Crystal record: Nb4GaSb2 (I4/mcm)

The starting structure is a guess, made by putting other elements into another crystal's structure, and relaxing or resizing it with learned potentials.

Method
Structure relaxed by r2SCAN in our DFT code. Also run on that structure: the hybrid HSE06 (our DFT code). Relaxed separately: PBEsol (our DFT code).

Computing times, on virtual CPUs of a shared AMD EPYC server
Method | k-points | One run
r2SCAN (our DFT code) | 6×6×6 | 93 s on 1 CPU
r2SCAN (VASP) | 6×6×6 | not given
PBEsol (our DFT code) | 6×6×6 | 54 s on 1 CPU
HSE06 (our DFT code) | 6×6×6 | 80 s on 16 CPUs
HISS (our DFT code) | 6×6×6 | 77 s on 16 CPUs
One run is the wall time to compute the 14-atom cell from scratch, at fixed geometry with those k-points, plus any analysis of its bands, orbitals and charges, which differs between methods.

HSE06 tends to make a metal's bands too wide and its moments too large, so a GGA is often nearer to measurement. The density of states is a broadened average over interpolated bands, and can be 20% or more from the value at the Fermi level itself.

Structure
The crystal is tetragonal (I4/mcm). Its primitive cell in POSCAR format:
Nb4GaSb2
1.0
-5.2412 5.2412 2.4907
5.2412 -5.2412 2.4907
5.2412 5.2412 -2.4907
Ga Nb Sb
2 8 4
Direct
0.75 0.75 0
0.25 0.25 0
0.7104 0.5864 0.2968
0.2896 0.4136 0.7032
0.5864 0.2896 0.876
0.4136 0.7104 0.124
0.7896 0.0864 0.876
0.2104 0.9136 0.124
0.9136 0.7896 0.7032
0.0864 0.2104 0.2968
0.1433 0.6433 0.7867
0.8567 0.3567 0.2133
0.6433 0.8567 0.5
0.3567 0.1433 0.5

Properties
Property | Method and value
Formation energy (eV/atom) | r2SCAN gives −0.404, PBEsol gives −0.367
Volume per atom (Å³) | r2SCAN gives 19.55, PBEsol gives 18.97
Bulk modulus (GPa) | PBEsol gives 137
Density of states within 0.4 eV of E_F (states/eV per atom) | r2SCAN gives 0.43, HSE06 gives 0.31, PBEsol gives 0.48
Shear modulus (GPa) | PBEsol gives 81
Debye temperature from elasticity (K) | PBEsol gives 381

It has no band gap in r2SCAN, and the states at the Fermi level are mainly Nb d. It has none in HSE06 or HISS either.

Stability
At 0 K, PBEsol finds no imaginary vibration at the zone centre.